Relaxed surfaces of Ti4CN3 (Pm-3m)

Miller indices refer to the conventional cell with roughly a = 4.3 Å. A slab's termination, or an adsorbate's site, needn't be the most stable one. Unless it was free, the lattice is the bulk crystal's, which may come from another functional.

A (100) slab with N added as an adsorbate (4 C, 13 N and 16 Ti atoms), relaxed in RPBE with the first 16 atoms held:
33
Lattice="4.2935 4.2935 0 -4.2935 4.2935 0 0 0 21.1402" pbc="T T F"
N 0 2.147 6.054
N -2.147 4.293 6.054
N 2.147 4.293 6.054
N 0 6.44 6.054
Ti 0 0 6.245
Ti -2.147 2.147 6.213
Ti 2.147 2.147 6.213
Ti 0 4.293 6.245
N 0 0 8.247
C -2.147 2.147 8.247
Ti 0 2.147 8.247
C 2.147 2.147 8.247
Ti -2.147 4.293 8.247
N 0 4.293 8.247
Ti 2.147 4.293 8.247
Ti 0 6.44 8.247
Ti -2.124 2.124 10.322
Ti 0.014 4.28 10.325
Ti -0.015 0.015 10.353
N -0.001 2.154 10.431
Ti 2.131 2.162 10.354
N -2.142 4.287 10.41
N 2.139 4.294 10.431
N 0.006 6.436 10.41
N -4.239 4.239 12.408
Ti -2.166 4.335 12.4
Ti -0.042 6.459 12.4
Ti 0.024 2.167 12.51
N 0 4.293 12.515
Ti 2.126 4.269 12.51
C 2.138 2.156 12.631
C -2.218 2.218 12.957
N -1.493 1.493 13.784

A (100) slab with N added as an adsorbate (4 C, 13 N and 16 Ti atoms), relaxed in RPBE with the first 16 atoms held:
33
Lattice="4.2935 4.2935 0 -4.2935 4.2935 0 0 0 21.1402" pbc="T T F"
N 0 2.147 6.054
N -2.147 4.293 6.054
N 2.147 4.293 6.054
N 0 6.44 6.054
Ti 0 0 6.245
Ti -2.147 2.147 6.213
Ti 2.147 2.147 6.213
Ti 0 4.293 6.245
N 0 0 8.247
C -2.147 2.147 8.247
Ti 0 2.147 8.247
C 2.147 2.147 8.247
Ti -2.147 4.293 8.247
N 0 4.293 8.247
Ti 2.147 4.293 8.247
Ti 0 6.44 8.247
Ti -0.005 0.013 10.322
Ti -2.126 2.147 10.337
Ti -0.005 4.28 10.322
N -0.005 2.147 10.425
N -2.146 4.287 10.429
N 2.147 4.3 10.429
N 0.006 6.44 10.416
Ti 2.118 2.147 10.452
Ti -2.156 4.249 12.44
Ti 2.137 4.338 12.44
Ti 0.083 6.44 12.378
Ti -0.006 2.147 12.502
N 0 4.316 12.493
N 0 8.564 12.493
C -2.13 2.147 12.604
C -2.118 6.44 12.553
N 1.698 2.147 13.779

A (100) slab with CO added as an adsorbate (5 C, 12 N, 1 O and 16 Ti atoms), relaxed in RPBE with the first 16 atoms held:
34
Lattice="4.2935 4.2935 0 -4.2935 4.2935 0 0 0 21.1402" pbc="T T F"
N 0 2.147 6.054
N -2.147 4.293 6.054
N 2.147 4.293 6.054
N 0 6.44 6.054
Ti 0 0 6.245
Ti -2.147 2.147 6.213
Ti 2.147 2.147 6.213
Ti 0 4.293 6.245
N 0 0 8.247
C -2.147 2.147 8.247
Ti 0 2.147 8.247
C 2.147 2.147 8.247
Ti -2.147 4.293 8.247
N 0 4.293 8.247
Ti 2.147 4.293 8.247
Ti 0 6.44 8.247
Ti 0 0 10.338
Ti 2.147 2.147 10.265
Ti 0 4.294 10.338
Ti -2.147 2.147 10.35
N 0.007 2.147 10.429
N -2.147 4.301 10.429
N 2.146 4.287 10.429
N -0.007 6.44 10.429
Ti -0.06 2.147 12.428
Ti -2.148 4.235 12.427
Ti 2.146 4.353 12.428
Ti 0.058 6.441 12.428
N -0.001 0.001 12.516
N -0.001 4.294 12.516
C -2.148 2.147 12.623
C 2.146 2.147 13.24
C 2.147 2.149 14.565
O 2.148 2.151 15.75

A (100) slab with CO added as an adsorbate (5 C, 12 N, 1 O and 16 Ti atoms), relaxed in RPBE with the first 16 atoms held:
34
Lattice="4.2935 4.2935 0 -4.2935 4.2935 0 0 0 21.1402" pbc="T T F"
N 0 2.147 6.054
N -2.147 4.293 6.054
N 2.147 4.293 6.054
N 0 6.44 6.054
Ti 0 0 6.245
Ti -2.147 2.147 6.213
Ti 2.147 2.147 6.213
Ti 0 4.293 6.245
N 0 0 8.247
C -2.147 2.147 8.247
Ti 0 2.147 8.247
C 2.147 2.147 8.247
Ti -2.147 4.293 8.247
N 0 4.293 8.247
Ti 2.147 4.293 8.247
Ti 0 6.44 8.247
Ti 0 0.026 10.329
Ti 0 4.268 10.329
Ti -2.116 2.147 10.362
N 0 2.147 10.395
Ti 2.116 2.147 10.362
N -2.147 4.293 10.423
N 2.147 4.293 10.423
N 0 6.44 10.412
Ti -2.145 4.294 12.413
Ti 2.145 4.293 12.413
Ti 0 6.441 12.397
Ti 0 2.146 12.514
N 0 4.303 12.484
N 0 8.577 12.484
C -2.129 6.44 12.622
C 2.129 6.44 12.622
C -0.007 2.144 14.734
O -0.013 2.142 15.884

A (100) slab with CO added as an adsorbate (5 C, 12 N, 1 O and 16 Ti atoms), relaxed in RPBE with the first 16 atoms held:
34
Lattice="4.2935 4.2935 0 -4.2935 4.2935 0 0 0 21.1402" pbc="T T F"
C -2.147 2.147 5.991
C 2.147 2.147 5.991
N 0 0 6.142
N 0 4.293 6.142
Ti 0 2.147 6.219
Ti -2.147 4.293 6.219
Ti 2.147 4.293 6.219
Ti 0 6.44 6.219
Ti 0 0 8.247
Ti -2.147 2.147 8.247
N 0 2.147 8.247
Ti 2.147 2.147 8.247
N -2.147 4.293 8.247
Ti 0 4.293 8.247
N 2.147 4.293 8.247
N 0 6.44 8.247
N 0 0 10.383
C -2.147 2.147 10.421
Ti 0 2.121 10.357
C 2.147 2.147 10.421
Ti -2.172 4.293 10.357
N 0 4.293 10.4
Ti 2.172 4.293 10.357
Ti 0 6.466 10.357
Ti -2.147 2.147 12.422
Ti 0 4.294 12.371
Ti -2.146 6.439 12.422
Ti -4.292 4.293 12.508
N 0 2.173 12.555
N -2.121 4.293 12.554
N 2.121 4.293 12.555
N 0 6.414 12.554
C -4.288 4.29 14.711
O -4.285 4.287 15.864

A (100) slab (4 C, 12 N and 16 Ti atoms), relaxed in RPBE with the first 16 atoms held:
32
Lattice="4.2935 4.2935 0 -4.2935 4.2935 0 0 0 21.1402" pbc="T T F"
N 0 2.147 6.054
N -2.147 4.293 6.054
N 2.147 4.293 6.054
N 0 6.44 6.054
Ti 0 0 6.245
Ti -2.147 2.147 6.213
Ti 2.147 2.147 6.213
Ti 0 4.293 6.245
N 0 0 8.247
C -2.147 2.147 8.247
Ti 0 2.147 8.247
C 2.147 2.147 8.247
Ti -2.147 4.293 8.247
N 0 4.293 8.247
Ti 2.147 4.293 8.247
Ti 0 6.44 8.247
Ti -4.293 4.293 10.317
Ti 0 4.293 10.317
Ti -2.146 2.146 10.35
N 0.001 2.146 10.421
Ti 2.147 2.147 10.35
N -2.146 4.293 10.421
N 2.147 4.293 10.421
N 0.001 6.44 10.421
Ti 0.001 2.146 12.413
Ti -2.145 4.293 12.413
Ti 2.148 4.293 12.413
Ti 0.001 6.439 12.413
N -4.292 4.293 12.49
N 0.001 4.293 12.49
C -2.146 2.146 12.628
C -2.145 6.439 12.627
